Relaxed point defects in ZrPt5Ga2 (I4/mmm)

Each is one defect in a periodic cell, named by the atoms that it adds and removes. Nearby atoms may have rearranged, and its site needn't be the most stable one. Unless it was free, the lattice is the bulk crystal's, which may come from another functional.

One interstitial H atom (Ga4HPt10Zr2), relaxed in r2SCAN with the lattice free:
17
Lattice="4.0843 4.0372 0.002 2.0424 -2.015 7.6156 -0.0013 -0.0062 -15.2325" pbc="T T T"
Pt 4.083 2.025 -9.779
Pt 2.044 0.025 -9.696
H 4.085 2.38 -8.019
Pt 4.078 0.032 -7.647
Pt 2.05 0.036 -5.61
Pt 4.086 2.052 -5.572
Ga 4.087 0.037 -3.921
Ga 2.034 -1.959 -3.759
Pt 2.044 0.039 -2.073
Pt 4.081 2.053 -2.073
Pt 2.046 -1.942 0.006
Zr 0.068 0.035 -0.026
Zr 4.016 0.043 -0.025
Pt 2.041 0.046 2.014
Pt 4.076 2.063 2.002
Ga 2.038 -1.971 3.683
Ga 4.09 0.015 3.837
